Relaxed point defects in BaBiO2Cl (Cmcm)

Each is one defect in a periodic cell, named by the atoms that it adds and removes. Nearby atoms may have rearranged, and its site needn't be the most stable one. Unless it was free, the lattice is the bulk crystal's, which may come from another functional.

Cl in place of one Bi atom (Ba12Bi11Cl13O24, charge -4), loosely relaxed in r2SCAN:
60
Lattice="0 0 -11.4259 8.8774 -6.5344 -5.7129 -8.8774 -6.5344 -5.7129" pbc="T T T"
Cl 0.039 -9.435 -18.414
O 7.324 -7.014 -17.393
O -7.365 -6.933 -17.364
O -4.315 -6.511 -17.111
Bi 0.014 -11.947 -15.711
Cl -2.946 -9.821 -15.714
Cl 2.963 -9.827 -15.704
Ba -6.007 -8.165 -15.718
Ba 5.973 -8.195 -15.725
Ba 0.003 -8.032 -15.687
Bi -2.984 -5.5 -15.712
Bi 2.978 -5.484 -15.712
O -4.324 -6.498 -14.313
O -1.645 -6.505 -14.272
O 1.646 -6.499 -14.266
O 4.323 -6.483 -14.327
O 7.321 -7.074 -14.021
O -7.36 -6.985 -14.044
Ba -6.18 -5.027 -13.071
Ba 6.23 -5.035 -13.124
Cl 0.03 -9.492 -12.953
Bi -3.029 -7.49 -12.867
Bi 3.042 -7.474 -12.867
Cl -3.028 -3.42 -12.934
Cl 3.013 -3.392 -12.91
Ba 0.002 -4.99 -12.835
O -4.373 -6.492 -11.451
O 4.39 -6.468 -11.461
O -1.678 -6.524 -11.422
O 1.694 -6.517 -11.416
O -7.554 -6.423 -11.379
O 7.584 -6.423 -11.389
Cl -3.275 -9.613 -10.019
Cl 3.196 -9.63 -10.006
Ba 0.007 -8.095 -9.993
Ba -6.039 -8.011 -10.002
Ba 6.039 -7.996 -10.008
Bi -3.04 -5.538 -9.997
Bi 3.06 -5.519 -10
Cl 0.003 -3.538 -9.996
Cl -0.169 -11.086 -9.908
O -1.673 -6.525 -8.574
O 1.689 -6.505 -8.57
O 4.383 -6.49 -8.554
O -7.552 -6.428 -8.619
O 7.581 -6.429 -8.616
O -4.366 -6.501 -8.547
Bi -3.015 -7.498 -7.128
Bi 3.027 -7.478 -7.13
Ba 0.001 -4.997 -7.149
Cl -3.03 -3.438 -7.067
Cl 3.011 -3.405 -7.091
Bi 0.009 -1.136 -7.092
Ba -6.143 -5.023 -6.957
Ba 6.187 -5.026 -6.919
O -1.639 -6.513 -5.715
O 1.64 -6.513 -5.711
O 4.315 -6.474 -5.69
Cl -0.007 -3.494 -4.275
Bi 0.01 -1.11 -1.46

Cl in place of one Bi atom (Ba12Bi11Cl13O24, charge -1, atomic moments summing to 0.9 μB), loosely relaxed in r2SCAN:
60
Lattice="0 0 -11.4259 8.8774 -6.5344 -5.7129 -8.8774 -6.5344 -5.7129" pbc="T T T"
Cl -0.039 -12.932 -21.409
Cl 0.016 -9.67 -18.549
Bi 0.013 -12.007 -15.71
Cl -2.979 -9.809 -15.735
Cl 2.979 -9.808 -15.684
Ba -5.967 -8.067 -15.693
Ba -0.003 -8.071 -15.71
Ba 5.934 -8.093 -15.735
Bi -2.972 -5.505 -15.696
Bi 2.964 -5.505 -15.721
O -4.286 -6.501 -14.275
O -1.613 -6.506 -14.282
O 1.645 -6.511 -14.281
O 4.331 -6.488 -14.303
O 7.628 -6.535 -14.243
O -7.278 -6.742 -13.962
Cl -0.018 -9.669 -12.874
Bi -2.958 -7.5 -12.851
Bi 3.004 -7.488 -12.866
Ba 5.994 -4.914 -12.919
Cl -2.976 -3.301 -12.893
Ba 0.013 -4.964 -12.848
Ba -5.936 -4.931 -12.843
Cl 2.978 -3.231 -12.848
O 4.324 -6.46 -11.453
O 7.558 -6.446 -11.462
O 1.637 -6.55 -11.421
O -4.293 -6.521 -11.407
O -1.608 -6.53 -11.42
O -7.529 -6.529 -11.318
Cl -3.009 -9.763 -10.012
Cl 3.021 -9.75 -9.98
Ba 0.004 -8.155 -9.998
Ba 5.93 -8.055 -10.036
Bi -2.949 -5.53 -9.989
Bi 2.955 -5.524 -10.003
Cl 0 -3.427 -9.996
Ba -5.917 -8.067 -9.949
O 7.548 -6.508 -8.674
O -1.631 -6.555 -8.573
O 1.612 -6.528 -8.574
O 4.298 -6.514 -8.583
O -7.537 -6.447 -8.55
O -4.316 -6.463 -8.537
Bi -3 -7.49 -7.124
Bi 2.958 -7.497 -7.143
Ba -0.012 -4.964 -7.147
Ba -5.998 -4.917 -7.07
Ba 5.947 -4.937 -7.143
Cl 2.968 -3.284 -7.106
Cl -2.977 -3.225 -7.139
Bi 0.06 -1.024 -7.051
O 7.245 -6.798 -6.046
O -7.642 -6.519 -5.772
O -4.333 -6.493 -5.69
O -1.647 -6.505 -5.712
O 1.608 -6.509 -5.712
O 4.28 -6.495 -5.714
Cl 0.001 -3.335 -4.288
Bi -0.039 -1.018 -1.509

Cl in place of one Bi atom (Ba12Bi11Cl13O24, charge -3, atomic moments summing to 0.8 μB), loosely relaxed in r2SCAN:
60
Lattice="0 0 -11.4259 8.8774 -6.5344 -5.7129 -8.8774 -6.5344 -5.7129" pbc="T T T"
Cl 0.037 -9.502 -18.417
O 7.337 -6.961 -17.35
O -7.366 -6.884 -17.327
O -4.308 -6.52 -17.113
Bi 0.01 -11.963 -15.709
Cl -2.944 -9.853 -15.718
Cl 2.963 -9.857 -15.708
Ba -5.967 -8.174 -15.713
Ba 5.931 -8.209 -15.722
Ba 0.005 -8.051 -15.693
Bi -2.976 -5.511 -15.712
Bi 2.973 -5.495 -15.712
O -4.315 -6.508 -14.308
O -1.637 -6.512 -14.273
O 1.64 -6.505 -14.267
O 4.317 -6.496 -14.323
O 7.332 -7.012 -14.06
O -7.369 -6.92 -14.08
Ba 6.148 -5 -13.074
Cl 0.031 -9.544 -12.967
Ba -6.101 -4.995 -13.02
Bi -3.011 -7.504 -12.864
Bi 3.023 -7.49 -12.865
Cl -3.008 -3.381 -12.921
Cl 2.997 -3.359 -12.901
Ba 0.003 -4.994 -12.832
O -4.354 -6.497 -11.451
O 4.371 -6.474 -11.463
O -1.659 -6.546 -11.421
O 1.675 -6.54 -11.416
O -7.553 -6.436 -11.387
O 7.577 -6.437 -11.397
Cl 3.178 -9.66 -10.002
Cl -3.266 -9.634 -10.014
Ba 0.008 -8.16 -9.994
Ba -6.013 -8.022 -9.999
Ba 6.008 -8.013 -10.005
Bi -3.01 -5.553 -9.997
Bi 3.03 -5.534 -10.001
Cl 0.002 -3.49 -9.998
Cl -0.195 -11.176 -9.929
O -1.654 -6.548 -8.576
O 1.671 -6.527 -8.572
O 4.367 -6.493 -8.554
O -7.55 -6.438 -8.605
O 7.575 -6.443 -8.602
O -4.348 -6.502 -8.545
Ba 0.002 -4.997 -7.155
Bi -3 -7.508 -7.13
Bi 3.013 -7.49 -7.134
Cl -3.006 -3.395 -7.081
Cl 2.996 -3.367 -7.1
Bi 0.012 -1.062 -7.113
Ba -6.075 -4.991 -6.993
Ba 6.117 -4.99 -6.961
O -1.632 -6.518 -5.716
O 1.636 -6.518 -5.712
O 4.312 -6.484 -5.695
Cl -0.005 -3.401 -4.276
Bi 0.015 -1.037 -1.439

Cl in place of one Bi atom (Ba12Bi11Cl13O24, charge +1, atomic moments summing to 0.8 μB), loosely relaxed in r2SCAN:
60
Lattice="0 0 -11.4259 8.8774 -6.5344 -5.7129 -8.8774 -6.5344 -5.7129" pbc="T T T"
Cl -0.005 -12.835 -21.419
Cl -0.002 -9.765 -18.529
O -7.609 -6.562 -17.048
O 7.606 -6.571 -17.038
Bi -0.001 -12.068 -15.709
Cl -2.928 -9.89 -15.711
Cl 2.928 -9.892 -15.708
Ba -5.835 -8.176 -15.709
Ba 5.828 -8.181 -15.712
Ba -0.001 -8.07 -15.711
Bi -2.987 -5.521 -15.709
Bi 2.987 -5.523 -15.71
O -7.611 -6.565 -14.376
O 7.61 -6.569 -14.38
O -4.331 -6.52 -14.282
O -1.645 -6.508 -14.284
O 1.645 -6.506 -14.279
O 4.331 -6.525 -14.29
Cl -0.002 -9.765 -12.892
Ba -5.933 -4.913 -12.9
Ba 5.936 -4.916 -12.903
Cl -2.934 -3.178 -12.865
Cl 2.933 -3.179 -12.863
Bi -2.968 -7.498 -12.846
Bi 2.97 -7.499 -12.847
Ba 0.001 -4.981 -12.842
O -7.534 -6.529 -11.462
O 7.537 -6.536 -11.461
O 1.615 -6.551 -11.415
O -4.298 -6.475 -11.436
O -1.614 -6.54 -11.419
O 4.298 -6.467 -11.443
Cl -3.004 -9.788 -9.997
Cl 3.007 -9.783 -9.996
Ba -0.001 -8.174 -9.997
Ba -5.86 -8.072 -9.995
Ba 5.861 -8.072 -9.997
Bi -2.936 -5.526 -9.997
Bi 2.934 -5.527 -9.999
Cl 0.001 -3.275 -9.997
O -4.298 -6.469 -8.551
O -1.615 -6.547 -8.58
O 1.614 -6.545 -8.576
O 4.298 -6.472 -8.558
O -7.536 -6.532 -8.536
O 7.535 -6.529 -8.529
Ba 0.001 -4.981 -7.153
Bi -2.968 -7.498 -7.146
Bi 2.97 -7.499 -7.148
Ba -5.934 -4.915 -7.09
Ba 5.934 -4.914 -7.094
Cl -2.934 -3.178 -7.131
Cl 2.931 -3.176 -7.13
Bi 0.004 -1.047 -7.062
O -4.33 -6.525 -5.704
O -1.645 -6.502 -5.714
O 1.645 -6.51 -5.711
O 4.331 -6.519 -5.71
Cl 0.001 -3.19 -4.285
Bi 0.002 -1.044 -1.501

Ba in place of one O atom (Ba13Bi12Cl12O23, charge +2), loosely relaxed in r2SCAN:
60
Lattice="0 0 -11.4259 8.8774 -6.5344 -5.7129 -8.8774 -6.5344 -5.7129" pbc="T T T"
Bi -0.477 -12.221 -21.512
Cl -0.013 -9.826 -18.596
O 7.193 -6.725 -17.189
O -1.668 -6.624 -17.164
O 1.526 -6.515 -17.103
O 4.215 -6.489 -17.092
Ba -6.19 -5.325 -16.078
Cl 2.855 -9.61 -15.922
Bi -2.852 -5.532 -15.783
Bi 0.021 -12.092 -15.726
Cl -2.943 -9.861 -15.699
Ba 5.744 -8.221 -15.715
Ba -0.025 -8.124 -15.703
Bi 2.877 -5.542 -15.666
Ba -5.862 -8.577 -15.618
O -4.389 -6.523 -14.481
O -7.563 -6.546 -14.38
O -1.659 -6.504 -14.294
O 4.248 -6.531 -14.263
O 7.416 -6.72 -14.247
O 1.566 -6.583 -14.248
Bi -3.026 -7.53 -12.947
Ba 0.006 -4.936 -12.852
Cl -3.043 -3.382 -12.867
Bi 2.948 -7.535 -12.824
Ba 5.888 -5.009 -12.842
Cl 2.954 -3.191 -12.829
Cl 0.324 -9.985 -12.66
Ba -5.941 -4.941 -12.686
O -1.622 -6.656 -11.493
O -7.502 -6.568 -11.452
O -4.31 -6.551 -11.526
O 4.313 -6.558 -11.401
O 7.585 -6.563 -11.431
O 1.609 -6.541 -11.416
Ba -5.957 -8.252 -10.053
Bi -2.881 -5.626 -10.101
Cl -2.998 -9.847 -10.016
Ba -0.013 -8.119 -9.972
Bi 2.96 -5.603 -9.984
Cl 0.019 -3.29 -10.008
Ba 6.014 -8.054 -9.901
Cl 3.043 -9.161 -9.774
O -4.268 -6.682 -8.781
O -7.452 -6.556 -8.648
O -1.632 -6.566 -8.575
O 1.587 -6.496 -8.549
O 4.295 -6.513 -8.524
O 7.621 -6.445 -8.501
Ba -5.718 -4.856 -7.861
Bi -3.007 -7.574 -7.216
Ba -0.034 -4.971 -7.156
Bi 0.033 -1.029 -7.153
Bi 2.905 -7.484 -7.101
Ba 5.836 -4.963 -7.131
Cl -2.992 -3.255 -7.107
Cl 2.929 -3.296 -7.113
O -4.381 -6.438 -5.919
Cl -0.066 -3.392 -4.325
Bi 0.067 -0.902 -1.344

Ba in place of one O atom (Ba13Bi12Cl12O23, charge +4), loosely relaxed in r2SCAN:
60
Lattice="0 0 -11.4259 8.8774 -6.5344 -5.7129 -8.8774 -6.5344 -5.7129" pbc="T T T"
Bi -0.453 -11.796 -21.078
Cl -0.068 -9.926 -18.604
O -1.708 -6.54 -17.139
O 1.648 -6.547 -17.136
O 7.986 -6.543 -17.134
Cl 2.961 -9.675 -16.01
Bi -0.032 -12.104 -15.719
Ba 0 -8.065 -15.708
Ba 5.927 -8.081 -15.749
Bi -3.01 -5.569 -15.695
Bi 2.975 -5.527 -15.733
Cl -2.761 -9.939 -15.616
Ba -5.527 -8.678 -15.213
O -7.696 -6.432 -14.545
O -4.323 -6.645 -14.291
O -1.648 -6.512 -14.266
O 1.58 -6.455 -14.283
O 4.276 -6.524 -14.291
O 7.324 -6.471 -14.145
Bi 2.882 -7.459 -12.889
Ba -5.905 -4.987 -12.921
Cl -2.972 -3.152 -12.911
Cl 0.291 -10.008 -12.842
Bi -2.896 -7.54 -12.821
Ba -0.001 -4.947 -12.84
Ba 5.737 -4.898 -12.725
Cl 2.843 -2.89 -12.604
O -7.526 -6.524 -11.428
O -4.247 -6.537 -11.433
O -1.561 -6.549 -11.43
O 1.56 -6.539 -11.423
O 4.207 -6.523 -11.427
O 7.53 -6.54 -11.422
Cl 2.905 -10.121 -10.25
Ba 5.738 -8.163 -10.117
Ba 0.007 -8.13 -10.007
Bi 2.875 -5.598 -9.96
Bi -2.879 -5.547 -10.047
Cl 0.194 -3.148 -9.98
Cl -2.969 -9.923 -9.945
Ba -5.909 -8.083 -9.939
O 7.329 -6.61 -8.691
O -1.647 -6.573 -8.585
O 1.581 -6.612 -8.564
O 4.272 -6.538 -8.571
O -4.318 -6.433 -8.575
O -7.702 -6.654 -8.337
Ba -5.397 -4.334 -7.685
Bi -3.018 -7.508 -7.157
Cl -2.693 -3.083 -7.226
Bi 2.979 -7.546 -7.126
Ba 0.003 -5.017 -7.135
Ba 5.923 -4.986 -7.12
Bi -0.028 -0.968 -7.121
Cl 2.967 -3.383 -6.871
O -4.418 -6.52 -5.724
O 4.342 -6.531 -5.718
Ba -6.917 -6.438 -5.738
Cl -0.064 -3.149 -4.247
Bi -0.435 -1.288 -1.765

Ba in place of one O atom (Ba13Bi12Cl12O23, charge +3, atomic moments summing to 0.7 μB), loosely relaxed in r2SCAN:
60
Lattice="0 0 -11.4259 8.8774 -6.5344 -5.7129 -8.8774 -6.5344 -5.7129" pbc="T T T"
Bi -0.922 -11.693 -21.303
Cl -0.127 -9.862 -18.57
O 8.065 -6.63 -17.173
O -1.729 -6.574 -17.107
O 1.657 -6.594 -17.112
O 4.364 -6.561 -17.141
Ba -6.937 -6.096 -16.693
Cl 2.959 -9.655 -16.04
Bi -0.03 -12.042 -15.753
Ba 5.952 -8.173 -15.741
Ba -0.035 -8.076 -15.695
Bi 2.987 -5.584 -15.709
Bi -3.009 -5.51 -15.746
Cl -2.843 -9.941 -15.631
Ba -5.695 -8.73 -15.14
O -4.339 -6.65 -14.473
O -7.442 -6.744 -14.329
O 4.305 -6.587 -14.285
O -1.653 -6.457 -14.261
O 1.604 -6.525 -14.256
O 7.412 -6.562 -14.164
Bi -2.918 -7.527 -12.895
Bi 2.923 -7.539 -12.873
Ba -5.932 -4.995 -12.946
Cl -2.901 -3.154 -12.921
Ba 0.024 -4.989 -12.821
Cl 0.161 -9.967 -12.744
Ba 5.761 -4.928 -12.738
Cl 2.808 -2.821 -12.559
O -4.248 -6.478 -11.565
O -1.56 -6.632 -11.434
O 1.597 -6.603 -11.407
O 4.246 -6.564 -11.439
O -7.523 -6.487 -11.375
O 7.548 -6.456 -11.44
Cl 2.977 -9.882 -10.147
Ba 5.858 -8.16 -10.133
Bi -2.86 -5.544 -10.108
Ba -5.934 -8.068 -9.983
Bi 2.914 -5.642 -9.972
Cl -3.15 -9.57 -9.902
Ba 0.006 -8.119 -9.937
Cl 0.091 -3.339 -9.94
O 7.46 -6.634 -8.686
O -4.309 -6.453 -8.745
O 4.309 -6.589 -8.588
O -1.656 -6.518 -8.556
O 1.61 -6.594 -8.532
O -7.57 -6.515 -8.31
Ba -5.58 -4.525 -7.77
Bi -3.083 -7.443 -7.188
Ba 5.918 -5.047 -7.182
Cl -2.816 -3.178 -7.235
Bi 0.041 -0.974 -7.156
Bi 2.993 -7.571 -7.122
Ba -0.011 -5.028 -7.089
Cl 2.987 -3.508 -6.835
O -4.435 -6.244 -5.916
Cl 0.012 -3.226 -4.238
Bi -0.189 -1.25 -1.774

Ba in place of one O atom (Ba13Bi12Cl12O23, charge +1, atomic moments summing to 0.7 μB), loosely relaxed in r2SCAN:
60
Lattice="0 0 -11.4259 8.8774 -6.5344 -5.7129 -8.8774 -6.5344 -5.7129" pbc="T T T"
Bi -0.743 -11.995 -21.537
Cl 0.026 -9.853 -18.684
O 7.256 -6.776 -17.227
O -1.705 -6.629 -17.176
O 1.554 -6.548 -17.134
O 4.241 -6.54 -17.103
Ba -6.362 -5.433 -15.973
Cl 2.888 -9.633 -15.886
Bi -0.005 -12.063 -15.756
Bi -2.905 -5.551 -15.775
Cl -2.91 -9.892 -15.698
Ba 5.81 -8.222 -15.709
Ba -0.03 -8.114 -15.722
Bi 2.901 -5.558 -15.7
Ba -5.82 -8.614 -15.542
O -4.347 -6.552 -14.425
O 1.58 -6.567 -14.275
O -1.634 -6.498 -14.309
O 4.273 -6.532 -14.279
O -7.349 -6.793 -14.226
O 7.489 -6.693 -14.222
Bi -2.967 -7.523 -12.914
Ba 5.916 -5.016 -12.857
Ba 0.014 -4.882 -12.882
Cl -3.064 -3.369 -12.864
Cl 0.14 -9.838 -12.771
Bi 2.953 -7.521 -12.847
Cl 2.989 -3.202 -12.805
Ba -5.92 -4.995 -12.664
O -4.288 -6.563 -11.485
O -1.601 -6.562 -11.498
O -7.532 -6.558 -11.448
O 4.324 -6.567 -11.417
O 7.569 -6.562 -11.43
O 1.617 -6.519 -11.446
Bi -2.904 -5.588 -10.074
Cl -3.169 -9.556 -10.033
Ba -6.003 -8.201 -10.032
Ba -0.029 -8.087 -10.012
Bi 2.973 -5.622 -9.994
Cl 0.051 -3.363 -9.985
Cl 3.043 -9.203 -9.897
Ba 6.055 -8.066 -9.906
O -4.316 -6.571 -8.713
O -7.433 -6.479 -8.715
O -1.66 -6.576 -8.588
O 1.602 -6.536 -8.569
O 4.312 -6.545 -8.535
O 7.645 -6.439 -8.51
Ba -5.813 -4.82 -7.725
Bi -3.071 -7.558 -7.215
Ba -0.041 -5.008 -7.162
Bi 0.072 -1.075 -7.165
Bi 2.93 -7.528 -7.125
Ba 5.866 -4.989 -7.126
Cl 2.952 -3.4 -7.064
Cl -2.996 -3.281 -7.129
O -4.431 -6.475 -5.843
Cl -0.047 -3.441 -4.364
Bi 0.167 -0.864 -1.354

Ba in place of one Cl atom (Ba13Bi12Cl11O24, charge +1, atomic moments summing to 1 μB), loosely relaxed in r2SCAN:
60
Lattice="0 0 -11.4259 8.8774 -6.5344 -5.7129 -8.8774 -6.5344 -5.7129" pbc="T T T"
Bi 0.006 -12.205 -21.433
Cl -0.003 -9.854 -18.63
O -7.548 -6.791 -17.093
O 7.568 -6.821 -17.075
O -1.573 -6.576 -17.133
O 1.587 -6.583 -17.135
Bi -0.002 -11.98 -15.725
Cl -2.902 -9.903 -15.721
Cl 2.903 -9.897 -15.719
Ba 0.003 -8.184 -15.719
Ba 5.558 -8.064 -15.712
Ba -5.53 -8.034 -15.719
Bi -2.826 -5.484 -15.718
Bi 2.846 -5.497 -15.718
O -7.549 -6.809 -14.365
O 7.566 -6.81 -14.354
O -1.576 -6.584 -14.305
O 1.584 -6.578 -14.301
O -4.208 -6.409 -14.282
O 4.222 -6.428 -14.282
Bi -2.952 -7.525 -12.851
Ba -5.916 -4.971 -12.882
Ba -0.008 -5.043 -12.905
Ba 5.924 -4.981 -12.88
Cl -0.005 -9.85 -12.808
Bi 2.948 -7.524 -12.85
Cl -2.896 -3.185 -12.786
Cl 2.842 -3.212 -12.755
O -4.283 -6.527 -11.452
O -1.611 -6.577 -11.445
O 1.602 -6.584 -11.44
O 4.276 -6.513 -11.443
O 7.505 -6.459 -11.397
O -7.502 -6.438 -11.407
Cl -2.977 -9.878 -10.002
Cl 2.958 -9.87 -10.007
Ba -5.885 -8.051 -10.009
Ba -0.006 -8.146 -10.005
Ba 5.888 -8.06 -10.004
Bi -2.894 -5.525 -10.005
Bi 2.896 -5.541 -10.003
Ba 0.025 -2.461 -10.015
O -1.609 -6.577 -8.567
O 1.603 -6.584 -8.567
O -4.284 -6.53 -8.557
O 4.276 -6.512 -8.568
O -7.501 -6.442 -8.626
O 7.504 -6.444 -8.61
Cl 2.862 -3.207 -7.258
Bi -2.948 -7.523 -7.158
Bi 2.952 -7.527 -7.159
Cl -2.906 -3.194 -7.207
Ba -5.917 -4.973 -7.133
Ba -0.002 -5.038 -7.109
Ba 5.925 -4.979 -7.127
Bi 0.007 -1.043 -6.987
O -4.205 -6.411 -5.727
O 4.226 -6.43 -5.727
Cl 0.005 -3.268 -4.291
Bi 0.008 -1.032 -1.61

Ba in place of one Cl atom (Ba13Bi12Cl11O24, charge +3), loosely relaxed in r2SCAN:
60
Lattice="0 0 -11.4259 8.8774 -6.5344 -5.7129 -8.8774 -6.5344 -5.7129" pbc="T T T"
Bi 0.001 -12.169 -21.431
Cl -0.001 -9.862 -18.641
O -7.569 -6.805 -17.072
O 7.569 -6.808 -17.073
O -1.566 -6.631 -17.113
O 1.572 -6.638 -17.111
Bi -0.001 -11.962 -15.715
Cl -2.94 -9.939 -15.721
Cl 2.947 -9.939 -15.718
Ba 0.002 -8.26 -15.716
Ba -5.508 -7.986 -15.716
Ba 5.519 -7.993 -15.722
Bi -2.798 -5.489 -15.718
Bi 2.804 -5.493 -15.719
O -7.564 -6.802 -14.364
O 7.57 -6.801 -14.362
O -1.568 -6.634 -14.325
O 1.571 -6.629 -14.32
O -4.181 -6.372 -14.26
O 4.187 -6.385 -14.269
Ba -0.001 -5.115 -12.997
Ba -5.921 -4.954 -12.887
Ba 5.924 -4.959 -12.891
Cl -0.003 -9.862 -12.796
Bi -2.935 -7.514 -12.846
Bi 2.936 -7.516 -12.848
Cl -2.672 -3.196 -12.652
Cl 2.659 -3.195 -12.638
O -7.535 -6.456 -11.413
O -4.322 -6.548 -11.438
O -1.624 -6.526 -11.433
O 1.622 -6.536 -11.43
O 4.321 -6.541 -11.444
O 7.536 -6.463 -11.413
Cl -3.017 -9.859 -10.007
Cl 3.014 -9.86 -10.007
Ba -5.909 -8.103 -10.009
Ba -0.001 -8.146 -10.006
Ba 5.907 -8.105 -10.013
Bi -3.019 -5.567 -10.005
Bi 3.014 -5.569 -10.007
Ba 0.014 -2.354 -9.987
O -7.535 -6.468 -8.601
O -4.323 -6.546 -8.57
O -1.623 -6.532 -8.582
O 1.622 -6.532 -8.578
O 4.322 -6.548 -8.576
O 7.533 -6.468 -8.6
Cl -2.655 -3.192 -7.374
Cl 2.656 -3.2 -7.387
Bi -2.934 -7.513 -7.164
Bi 2.938 -7.516 -7.166
Ba -5.926 -4.961 -7.124
Ba 5.926 -4.96 -7.124
Ba 0.002 -5.113 -7.015
Bi 0.002 -1.017 -6.956
O 4.188 -6.378 -5.752
O -4.182 -6.377 -5.748
Cl 0.005 -3.253 -4.285
Bi -0.002 -1.012 -1.627

Ba in place of one Cl atom (Ba13Bi12Cl11O24, charge -1, atomic moments summing to 1.1 μB), loosely relaxed in r2SCAN:
60
Lattice="0 0 -11.4259 8.8774 -6.5344 -5.7129 -8.8774 -6.5344 -5.7129" pbc="T T T"
Bi 0.019 -12.212 -21.439
Cl -0.015 -9.858 -18.64
O -7.533 -6.766 -17.114
O 7.557 -6.756 -17.108
O 1.611 -6.562 -17.14
Bi -0.048 -11.952 -15.73
Cl -2.898 -9.887 -15.733
Cl 2.835 -9.794 -15.725
Ba -0.02 -8.122 -15.727
Ba 5.644 -8.085 -15.725
Ba -5.5 -7.968 -15.723
Bi 2.888 -5.506 -15.726
Bi -2.768 -5.411 -15.727
O -7.536 -6.787 -14.355
O 7.555 -6.745 -14.333
O 1.611 -6.557 -14.307
O -1.543 -6.515 -14.32
O 4.249 -6.478 -14.317
O -4.165 -6.352 -14.338
Bi 2.959 -7.565 -12.868
Bi -2.995 -7.509 -12.856
Ba 0.016 -5.039 -12.909
Ba 5.887 -4.985 -12.882
Cl -0.019 -9.855 -12.812
Ba -5.869 -4.983 -12.836
Cl -2.935 -3.185 -12.835
Cl 2.885 -3.267 -12.727
O -4.484 -6.74 -11.655
O 1.581 -6.637 -11.46
O 4.277 -6.569 -11.516
O -1.64 -6.498 -11.491
O 7.469 -6.451 -11.397
O -7.56 -6.405 -11.41
Cl -2.957 -9.915 -10.01
Cl 2.916 -9.885 -10.014
Ba -0.069 -8.116 -10.011
Ba -5.855 -8.03 -10.015
Ba 5.835 -8.044 -10.012
Bi 2.808 -5.522 -10.013
Bi -2.565 -5.199 -10.012
Ba 0.249 -2.587 -10.023
O 1.582 -6.632 -8.559
O -7.555 -6.412 -8.637
O 7.47 -6.44 -8.625
O 4.281 -6.576 -8.512
O -1.635 -6.496 -8.536
O -4.473 -6.726 -8.381
Cl 2.907 -3.276 -7.294
Bi 2.962 -7.565 -7.158
Bi -2.994 -7.506 -7.173
Ba -5.874 -4.987 -7.189
Cl -2.939 -3.183 -7.187
Ba 0.02 -5.034 -7.116
Ba 5.885 -4.981 -7.146
Bi -0.011 -1.007 -7.005
O -1.541 -6.511 -5.709
O 4.25 -6.473 -5.714
O -4.164 -6.358 -5.687
Cl 0.034 -3.235 -4.297
Bi -0.008 -1.001 -1.6

Ba in place of one Cl atom (Ba13Bi12Cl11O24, charge -3), loosely relaxed in r2SCAN:
60
Lattice="0 0 -11.4259 8.8774 -6.5344 -5.7129 -8.8774 -6.5344 -5.7129" pbc="T T T"
Bi -0.004 -12.252 -21.481
Cl -0.002 -9.511 -18.566
O -7.562 -6.861 -17.168
O 7.555 -6.876 -17.164
O -1.563 -6.511 -17.101
O 1.566 -6.51 -17.094
Ba -5.529 -8.102 -15.869
Ba 5.537 -8.112 -15.877
Cl -2.796 -9.812 -15.722
Cl 2.796 -9.809 -15.711
Ba 0.003 -8.081 -15.674
Bi -2.829 -5.454 -15.702
Bi 2.842 -5.457 -15.699
Bi -0.002 -11.928 -15.534
O -7.393 -6.833 -14.602
O 7.397 -6.845 -14.595
O -4.191 -6.502 -14.388
O 4.21 -6.507 -14.394
O -1.563 -6.492 -14.275
O 1.582 -6.496 -14.265
Bi -2.982 -7.581 -12.874
Bi 2.997 -7.582 -12.871
Ba -5.889 -5.061 -12.87
Ba 5.902 -5.058 -12.882
Cl -3.001 -3.369 -12.884
Cl 3.009 -3.356 -12.871
Ba 0.007 -5.016 -12.831
Cl -0.003 -9.848 -12.736
O -4.493 -6.823 -11.704
O 4.469 -6.771 -11.686
O -1.639 -6.565 -11.474
O 1.631 -6.598 -11.469
O -7.395 -6.284 -11.111
O 7.399 -6.298 -11.113
Cl -2.889 -9.917 -10.037
Cl 2.887 -9.916 -10.025
Ba -5.887 -8.08 -10.035
Ba -0.007 -8.053 -9.978
Ba 5.879 -8.078 -10.04
Bi -2.568 -5.207 -10.041
Bi 2.569 -5.235 -10.042
Ba 0.023 -2.455 -9.532
O -7.561 -6.542 -8.491
O -1.621 -6.459 -8.518
O 1.617 -6.475 -8.509
O 7.557 -6.542 -8.486
O -4.474 -6.79 -8.401
O 4.479 -6.812 -8.391
Cl 2.903 -3.299 -7.36
Cl -2.929 -3.286 -7.337
Bi -2.97 -7.523 -7.188
Bi 2.969 -7.531 -7.178
Ba -5.869 -5.041 -7.198
Ba 5.862 -5.043 -7.207
Ba 0 -4.999 -7.015
Bi 0.003 -0.402 -7.015
O -4.185 -6.392 -5.72
O 4.189 -6.384 -5.723
Cl 0.004 -3.347 -4.205
Bi -0.001 -1.157 -1.552
